Tetragonal Mg3HFI4 from first principles

This crystal was built from Mg3F2I4 (I4/mmm; itself a randomly generated crystal) by replacing 50% of the F by H in an ordered pattern.

Method
We optimised the atoms and lattice with plane-wave PBE in our DFT code, keeping the symmetry. We then ran the hybrid r2SCANh (our DFT code) and rSCAN (VASP) on the result. For comparison we relaxed it with the machine-learned potential PET-MAD-S 1.6+D3(BJ).

Computing times, on virtual CPUs of a shared Intel Xeon (Granite Rapids) server
Method | k-points | One run
PBE (our DFT code) | 5×5×5 | 79 s on 1 CPU
rSCAN (VASP) | 5×5×5 | not given
r2SCANh (our DFT code) | 3×3×3 | 3.7 min on 2 CPUs
PET-MAD-S 1.6+D3(BJ) | n/a | under 1 s on 1 CPU
One run is the wall time to compute the 9-atom cell from scratch, at fixed geometry with those k-points, plus any analysis of its bands, orbitals and charges, which differs between methods.

Spin-orbit coupling is left out of the properties listed below, though the crystal holds I. The formation energy's elemental references include the I2 molecule.

Properties
Property | Method and value
Band gap (eV) | PBE gives 2.19, r2SCANh gives 3.18, rSCAN gives 2.54
Formation energy (eV/atom) | PBE gives −1.225, PET-MAD-S 1.6+D3(BJ) gives −1.440
Volume per atom (Å³) | PBE gives 31.61, PET-MAD-S 1.6+D3(BJ) gives 29.79
Mean static permittivity | PBE gives 11.7
Bulk modulus (GPa) | PBE gives 20, PET-MAD-S 1.6+D3(BJ) gives 23
Harmonic-mean electron mass (m_e) | PBE gives 0.490
Harmonic-mean hole mass (m_e) | PBE gives 0.86

In PBE the gap is direct; the valence edge is mainly I p; the conduction edge is mainly Mg s and I p.

Stability
At 0 K, PBE finds a vibration that is very soft or unstable.

Structure
The crystal is tetragonal (I-4m2). Its primitive cell in extended XYZ format, in Å:
9
Lattice="-4.2806 4.2806 3.8814 4.2806 -4.2806 3.8814 4.2806 4.2806 -3.8814" pbc="T T T"
H 0 4.281 1.941
F 4.281 0 1.941
Mg 0 0 3.881
Mg 0 4.281 3.875
Mg 0 4.281 0.006
I 2.302 2.302 0
I 1.978 -1.978 3.881
I -1.978 1.978 3.881
I 1.978 1.978 3.881